Relaxed surfaces of RbHf4N5 (R-3m)

Miller indices refer to the conventional cell with roughly a = 3.3 Å, c = 43.0 Å. A slab's termination, or an adsorbate's site, needn't be the most stable one. Unless it was free, the lattice is the bulk crystal's, which may come from another functional.

A (0001) slab (8 Hf, 10 N and 2 Rb atoms), relaxed in r2SCAN+rVV10:
20
Lattice="3.2355 0 0 0 5.6041 0 0 0 30.4037" pbc="T T F"
Rb 0 0.08 8.026
N 1.618 4.694 10.225
N 0 1.842 10.272
Hf 0 3.724 11.115
Hf 1.618 0.942 11.197
N 1.618 2.812 12.626
N 0 5.593 12.647
Hf 0 1.872 13.944
Hf 1.618 4.664 13.931
N 1.618 0.934 15.202
N 0 3.736 15.202
Hf 1.618 2.808 16.473
Hf 0 5.6 16.46
N 0 1.879 17.757
N 1.618 4.66 17.778
Hf 1.618 0.926 19.206
Hf 0 3.749 19.288
N 0 0.026 20.131
N 1.618 2.778 20.179
Rb 0 1.788 22.377

A (1 0 -1 10) slab (20 Hf, 25 N and 5 Rb atoms), relaxed in r2SCAN+rVV10:
50
Lattice="3.2355 0 0 0 17.251 0 0 0 26.2206" pbc="T T F"
Rb 1.618 6.576 7.72
N 0 9.183 7.962
Hf 1.618 10.37 8.257
N 0 12.244 8.371
Hf 1.618 13.704 8.548
N 0 15.247 8.462
N 0 1.119 8.561
N 0 4.077 8.739
Hf 1.618 16.815 8.723
Hf 1.618 2.726 8.751
N 1.618 10.549 10.336
Rb 0 8.088 10.588
Hf 0 11.842 10.642
N 1.618 13.573 10.651
Hf 0 4.469 10.832
Hf 0 15.228 10.791
Hf 0 1.037 10.89
N 1.618 2.704 10.868
N 1.618 16.756 10.857
N 1.618 5.75 11.087
N 0 12.088 12.733
Hf 1.618 13.405 13.007
N 0 1.04 13.11
N 0 4.243 13.13
Rb 1.618 9.665 13.11
N 0 15.088 13.09
Hf 1.618 16.7 13.053
Hf 1.618 2.631 13.168
Hf 1.618 5.925 13.213
N 0 7.242 13.488
N 1.618 13.581 15.134
Hf 0 1.043 15.33
N 1.618 2.574 15.364
Hf 0 4.103 15.43
Hf 0 14.862 15.389
N 1.618 16.627 15.353
N 1.618 5.758 15.57
Hf 0 7.489 15.578
Rb 0 11.243 15.633
N 1.618 8.782 15.885
Hf 1.618 2.516 17.498
N 0 15.254 17.481
Hf 1.618 16.604 17.469
N 0 0.961 17.66
Hf 1.618 5.626 17.673
N 0 4.084 17.758
N 0 7.087 17.849
Hf 1.618 8.961 17.964
N 0 10.148 18.259
Rb 1.618 12.755 18.5

A (10-17) slab (40 Hf, 50 N and 10 Rb atoms), relaxed in r2SCAN+rVV10:
100
Lattice="3.2355 0 0 0 31.8185 0 0 0 28.6725" pbc="T T F"
N 0 20.161 8.163
Hf 1.618 21.409 8.405
Hf 0 5.594 8.511
Rb 0 12.463 8.493
Rb 1.618 28.43 8.481
N 1.618 7.086 8.612
N 0 23.043 8.633
Hf 1.618 24.566 9.045
Hf 0 8.611 9.097
N 1.618 14.919 9.169
N 0 25.921 9.247
N 0 30.879 9.17
N 1.618 9.982 9.296
Hf 1.618 0.197 9.612
Hf 0 16.057 9.599
N 1.618 17.887 9.941
N 0 2.018 9.975
Hf 0 19.291 10.013
Hf 1.618 3.431 10.176
N 1.618 20.964 10.466
N 0 5.031 10.578
Hf 1.618 6.597 10.881
Hf 0 22.554 10.918
N 1.618 24.182 11.101
N 0 8.252 11.182
Hf 1.618 9.97 11.393
Hf 0 25.89 11.365
Rb 1.618 13.538 11.633
Rb 0 29.465 11.618
N 1.618 0.132 11.701
N 0 16.029 11.685
N 0 11.172 11.894
N 1.618 27.097 11.859
Hf 1.618 17.286 12.13
Hf 0 1.381 12.158
N 1.618 3.126 12.431
N 0 19.033 12.388
Hf 0 4.701 12.723
Hf 1.618 20.601 12.67
N 1.618 6.227 13.145
N 0 22.105 13.133
Hf 1.618 23.677 13.306
Hf 0 7.78 13.385
N 1.618 9.351 13.723
N 0 25.263 13.669
Hf 0 11.041 13.991
Hf 1.618 26.951 13.956
N 1.618 17.227 14.234
N 0 1.317 14.26
Rb 0 14.758 14.336
Rb 1.618 30.667 14.336
N 1.618 12.289 14.438
N 0 28.199 14.412
Hf 1.618 2.565 14.717
Hf 0 18.474 14.682
N 1.618 20.164 14.949
N 0 4.252 15.003
Hf 0 21.736 15.287
Hf 1.618 5.838 15.367
N 0 7.41 15.54
N 1.618 23.288 15.528
Hf 0 24.815 15.949
Hf 1.618 8.914 16.002
N 1.618 26.39 16.242
N 0 10.482 16.285
Hf 1.618 12.23 16.543
Hf 0 28.135 16.515
N 1.618 2.418 16.813
N 0 18.343 16.778
N 0 13.486 16.987
Rb 1.618 15.978 17.039
N 1.618 29.383 16.971
Rb 0 0.051 17.055
Hf 0 3.626 17.307
Hf 1.618 19.545 17.28
N 0 21.263 17.49
N 1.618 5.334 17.571
Hf 0 6.961 17.755
Hf 1.618 22.918 17.791
N 0 24.485 18.094
N 1.618 8.551 18.207
Hf 1.618 26.085 18.497
Hf 0 10.225 18.659
N 1.618 11.628 18.731
N 0 27.497 18.697
Hf 0 13.458 19.074
Hf 1.618 29.319 19.061
N 0 3.594 19.425
N 1.618 19.534 19.376
N 1.618 14.596 19.503
N 0 30.455 19.503
Hf 1.618 4.95 19.627
Hf 0 20.905 19.575
N 0 6.472 20.04
N 1.618 22.429 20.061
Rb 1.618 1.086 20.192
Rb 0 17.052 20.18
Hf 0 23.922 20.162
Hf 1.618 8.107 20.267
N 0 9.354 20.509

A (10-17) slab (20 Hf, 25 N and 5 Rb atoms), relaxed in r2SCAN+rVV10 with the first 17 atoms held:
50
Lattice="3.2355 0 0 -1.6178 15.9092 0 0 0 28.3332" pbc="T T F"
N 0 11.145 11.867
Hf 0 1.429 12.148
N 1.618 3.106 12.417
Hf 0 4.707 12.72
N 1.618 6.227 13.059
Hf 0 7.747 13.398
N 1.618 9.349 13.701
Hf 0 11.025 13.97
N 0 1.31 14.251
Rb 0 14.758 14.336
N 1.618 12.296 14.421
Hf 1.618 2.581 14.703
N 0 4.258 14.971
Hf 1.618 5.859 15.274
N 0 7.379 15.613
Hf 1.618 8.899 15.953
N 0 10.5 16.256
N 1.618 4.255 8.169
Hf 0 5.497 8.406
Rb 0 12.512 8.505
N 1.618 7.132 8.647
Hf 0 8.65 9.06
N 1.618 14.937 9.187
N 1.618 9.995 9.269
Hf 1.618 0.169 9.621
N 0 2.004 9.948
Hf 1.618 3.396 10.028
N 0 5.066 10.479
Hf 1.618 6.642 10.912
N 0 8.244 11.127
Hf 1.618 9.95 11.388
Rb 1.618 13.552 11.642
N 1.618 0.152 11.696
Hf 1.618 12.241 16.518
N 1.618 2.451 16.803
Rb 0 0.076 17.044
N 0 13.489 16.975
Hf 0 3.656 17.293
N 1.618 5.374 17.509
Hf 0 7.022 17.822
N 1.618 8.583 18.115
Hf 0 10.193 18.503
N 1.618 11.601 18.706
Hf 0 13.435 19.063
N 0 3.645 19.395
N 1.618 14.572 19.498
Hf 1.618 5.009 19.595
N 0 6.541 20.081
Rb 1.618 1.133 20.167
Hf 1.618 8.033 20.189

A (10-14) slab (16 Hf, 20 N and 4 Rb atoms), relaxed in r2SCAN+rVV10 with the first 15 atoms held:
40
Lattice="3.2355 0 0 0 14.9771 0 0 0 26.4179" pbc="T T F"
Hf 0 8.23 11.257
Hf 1.618 2.916 11.661
N 1.618 9.756 11.828
N 0 4.523 12.212
Hf 0 11.362 12.379
Hf 1.618 6.049 12.783
N 1.618 12.537 13.041
Rb 0 0 13.377
N 0 7.489 13.377
N 1.618 2.44 13.713
Hf 1.618 8.929 13.971
Hf 0 3.615 14.375
N 0 10.455 14.542
N 1.618 5.222 14.925
Hf 1.618 12.061 15.093
Rb 0 14.875 6.335
N 1.618 1.275 8.147
N 0 6.359 8.198
Hf 1.618 7.541 8.626
Hf 0 2.231 8.946
N 0 9.081 9.184
N 1.618 3.877 9.603
Hf 1.618 10.531 9.81
Hf 0 5.243 9.925
N 0 11.759 10.31
Rb 1.618 14.185 10.26
N 1.618 6.759 10.629
N 0 1.747 10.956
Hf 0 6.758 15.46
N 0 13.184 15.767
N 1.618 8.216 16.04
N 0 3.266 16.468
Rb 1.618 0.801 16.719
Hf 0 9.758 16.692
Hf 1.618 4.494 16.909
N 1.618 10.991 17.155
N 0 5.967 17.647
Hf 0 12.759 17.85
Hf 1.618 7.361 18.001
N 1.618 13.693 18.455
